Relaxed surfaces of AlHfSn7Ga15O40 (P1)

Miller indices refer to the conventional cell with roughly a = 10.2 Å, b = 7.4 Å, c = 9.9 Å, alpha = 90.0°, beta = 90.1°, gamma = 90.0°. A slab's termination, or an adsorbate's site, needn't be the most stable one. Unless it was free, the lattice is the bulk crystal's, which may come from another functional.

A (001) slab (2 Al, 30 Ga, 2 Hf, 80 O and 14 Sn atoms), relaxed in r2SCAN with the first 66 atoms held:
128
Lattice="7.349 0 0 0.0645 10.426 0 0 0 34.3031" pbc="T T F"
O 3.603 1.493 11.761
O 7.319 3.933 12.505
O 0.162 6.875 12.627
O 3.795 3.844 12.672
O 3.609 6.694 12.687
Ga 7.345 2.222 13.339
Ga 3.712 8.433 13.526
Ga 0.101 8.59 13.522
Ga 3.727 2.103 13.574
Sn 0.039 5.365 13.925
O 5.643 1.842 14.066
O 1.741 2.021 14.103
Sn 3.714 5.253 14.099
O 5.469 8.649 14.122
O 2.006 8.819 14.126
O 3.672 0.371 14.597
O 0.065 10.292 14.553
O 1.848 5.05 14.723
O 5.566 5.639 14.698
O 3.813 3.416 15.22
O 7.226 3.622 15.219
O 0.155 7.233 15.202
Sn 5.519 0.067 15.312
Sn 1.814 0.207 15.328
O 3.595 7.059 15.319
Ga 1.756 3.347 15.727
Ga 5.557 7.301 15.752
Ga 5.569 3.105 15.899
Ga 1.878 7.546 15.921
O 1.7 1.665 16.665
O 5.475 9.021 16.651
O 5.662 1.423 16.767
O 1.921 9.253 16.786
O 1.955 3.982 17.517
O 5.441 3.738 17.644
O 5.628 6.711 17.594
O 1.755 6.961 17.699
Ga 1.87 2.29 18.435
Ga 5.583 8.448 18.394
Ga 5.57 2.018 18.622
Ga 1.711 8.718 18.598
Sn 5.56 5.223 18.942
Sn 1.831 5.388 18.914
O 3.583 1.744 18.981
O 0.142 2.069 19.13
O 3.872 8.762 19.161
O 7.223 8.751 19.157
O 3.698 5.602 19.585
O 0.041 5.013 19.664
O 5.642 0.429 19.79
O 1.774 10.274 19.78
O 5.404 3.469 20.208
O 2.04 3.623 20.2
Sn 3.676 0.177 20.333
O 1.743 7.187 20.254
O 5.678 6.937 20.352
Al 0.002 0.234 20.501
Ga 0.103 3.311 20.703
Hf 3.733 7.339 20.793
Ga 3.701 3.265 20.946
Ga 7.344 7.649 20.874
O 0.147 1.628 21.643
O 7.301 9.321 21.746
O 3.602 1.582 21.778
O 3.808 9.152 21.758
O 7.319 4.022 22.523
O 2.005 3.834 7.444
O 5.46 3.263 7.498
O 5.656 6.534 7.498
O 1.785 7.119 7.564
Ga 1.914 2.434 8.581
Sn 5.503 4.898 8.568
Sn 1.789 5.418 8.563
Ga 5.606 7.949 8.586
Ga 5.541 1.978 8.779
Ga 1.667 8.473 8.762
O 3.52 1.549 8.892
O 0.212 1.832 9.089
O 3.916 8.631 9.121
O 7.155 8.78 9.066
O 3.685 5.51 9.43
O 7.362 4.878 9.455
O 5.616 0.411 9.824
O 1.788 10.074 9.775
O 5.385 3.376 10.191
O 2.032 3.513 10.228
O 1.695 7.121 10.237
Sn 3.666 0.044 10.314
O 5.69 6.951 10.337
Al 0.017 0.189 10.424
Ga 0.124 3.295 10.683
Hf 3.722 7.16 10.754
Ga 7.331 7.589 10.909
Ga 3.688 3.193 10.958
O 0.147 1.578 11.602
O 3.784 9.008 11.717
O 7.309 9.268 11.725
O 3.774 3.892 22.716
O 3.614 6.797 22.721
O 0.134 7.002 22.69
Ga 7.331 2.282 23.327
Ga 3.7 8.603 23.516
Ga 0.095 8.77 23.529
Ga 3.732 2.094 23.594
O 5.637 1.948 24.02
Sn 0.044 5.46 23.978
O 1.723 2.051 24.085
Sn 3.709 5.318 24.136
O 5.459 8.695 24.131
O 1.977 8.837 24.097
O 3.675 0.391 24.709
O 1.846 4.981 24.717
O 5.557 5.777 24.697
O 7.383 10.327 24.74
O 3.859 3.536 25.314
O 7.171 3.763 25.34
O 0.208 7.138 25.364
O 3.533 6.992 25.461
Sn 1.798 0.353 25.632
Ga 1.717 3.3 25.595
Ga 5.537 7.428 25.64
Ga 5.582 2.914 25.715
Sn 5.547 10.376 25.679
Ga 1.894 7.807 25.789
O 5.634 1.515 26.828
O 1.749 1.952 26.779
O 5.491 8.783 26.823
O 1.99 9.252 26.844

A (010) slab (2 Al, 30 Ga, 2 Hf, 80 O and 14 Sn atoms), relaxed in r2SCAN with the first 63 atoms held:
128
Lattice="10.0177 0 0 -0.0926 10.4258 0 0 0 28.1821" pbc="T T F"
O 3.116 3.417 11.231
O 0.48 3.758 11.247
Ga 1.335 2.026 11.339
O 7.368 4.911 11.344
O 6.731 8.764 11.252
O 9.526 8.95 11.273
O 2.334 10.097 11.349
O 9.573 1.379 11.432
Hf 8.592 3.184 11.368
Sn 1.879 5.211 11.361
Ga 8.709 7.259 11.361
Ga 1.326 8.356 11.393
Sn 8.068 10.342 11.355
O 6.973 1.746 11.498
O 0.44 6.607 11.45
O 2.985 7.057 11.471
O 4.465 1.455 13.099
O 1.933 1.804 13.095
O 5.411 6.746 13.098
O 7.973 7.038 13.063
Ga 6.203 2.043 13.211
Ga 3.551 3.166 13.192
O 2.482 4.819 13.211
Sn 6.723 5.272 13.208
Ga 3.66 7.363 13.23
Ga 6.374 8.474 13.238
Sn 3.046 10.397 13.199
O 8.147 3.57 13.316
O 5.387 3.772 13.267
O 1.816 8.61 13.311
O 4.514 9.052 13.333
O 7.527 10.073 13.32
O 6.969 1.736 14.849
O 9.563 1.189 14.924
O 2.985 6.83 14.883
O 2.378 0.153 15.03
Ga 8.675 2.852 14.977
Sn 1.706 5.075 15.034
O 7.443 5.477 15.039
O 0.274 6.495 14.974
Ga 1.093 8.212 15.011
Al 8.237 10.264 15.029
Ga 1.332 1.846 15.076
O 3 3.217 15.139
O 0.422 3.552 15.147
Ga 8.466 7.188 15.112
O 6.882 8.416 15.158
O 9.391 8.879 15.166
O 7.605 0.207 16.739
Ga 6.409 1.753 16.687
O 8.051 3.298 16.728
O 5.495 3.501 16.741
O 4.413 8.788 16.718
Sn 6.696 5.085 16.826
O 2.502 5.385 16.845
Ga 3.49 7.098 16.764
O 1.855 8.409 16.757
Sn 3.063 10.233 16.842
O 4.602 1.2 16.892
Ga 3.722 2.9 16.86
Ga 6.189 8.178 16.884
O 1.938 1.61 16.98
O 5.286 6.477 16.959
O 0.375 3.341 7.31
O 7.075 1.888 7.387
O 2.665 6.808 7.421
O 2.327 0.121 7.546
O 7.393 5.597 7.492
O 9.53 8.68 7.531
O 9.601 0.98 7.743
Ga 8.688 2.645 7.74
Sn 1.659 4.928 7.735
Ga 1.374 1.694 7.793
O 2.852 3.29 7.843
O 0.155 6.245 7.8
Ga 8.378 7.104 7.843
Ga 1.136 7.882 7.817
O 7.14 8.668 7.975
Al 8.383 10.027 8.012
Ga 6.323 1.756 9.061
Sn 6.785 5.101 9.311
Ga 3.509 7.077 9.304
O 4.378 8.792 9.275
O 4.56 1.236 9.445
O 5.54 3.522 9.354
O 8.237 3.477 9.375
Sn 3.006 10.248 9.354
O 7.636 0.32 9.451
Ga 3.741 2.976 9.492
O 2.518 5.401 9.507
O 5.314 6.506 9.515
Ga 6.169 8.227 9.518
O 1.831 8.389 9.468
O 1.912 1.631 9.649
O 7.979 6.878 9.73
O 7.992 6.833 17.103
O 3.145 3.453 18.534
O 6.8 8.797 18.506
Sn 8.157 10.359 18.633
Ga 1.394 1.955 18.74
O 7.211 4.829 18.718
Sn 1.869 5.177 18.733
O 6.968 1.737 18.77
Hf 8.552 3.204 18.825
O 0.504 3.692 18.757
O 3.01 6.992 18.753
Ga 8.678 7.2 18.776
Ga 1.386 8.271 18.8
O 9.541 8.898 18.83
O 2.388 9.979 18.752
O 9.608 1.379 18.933
O 0.422 6.573 18.941
O 2.404 1.715 20.34
O 7.575 6.996 20.338
Ga 6.476 8.54 20.335
Ga 6.148 1.46 20.444
Ga 3.537 3.278 20.37
Ga 3.641 6.929 20.546
O 4.682 8.561 20.53
O 5.367 3.241 20.647
O 2.732 5.014 20.58
Sn 6.597 5.02 20.613
Sn 3.226 10.069 20.573
O 7.221 10.298 20.554
O 8.061 3.678 20.755
O 2.155 8.368 20.824
O 4.707 0.779 21.306
O 5.134 6.079 21.287
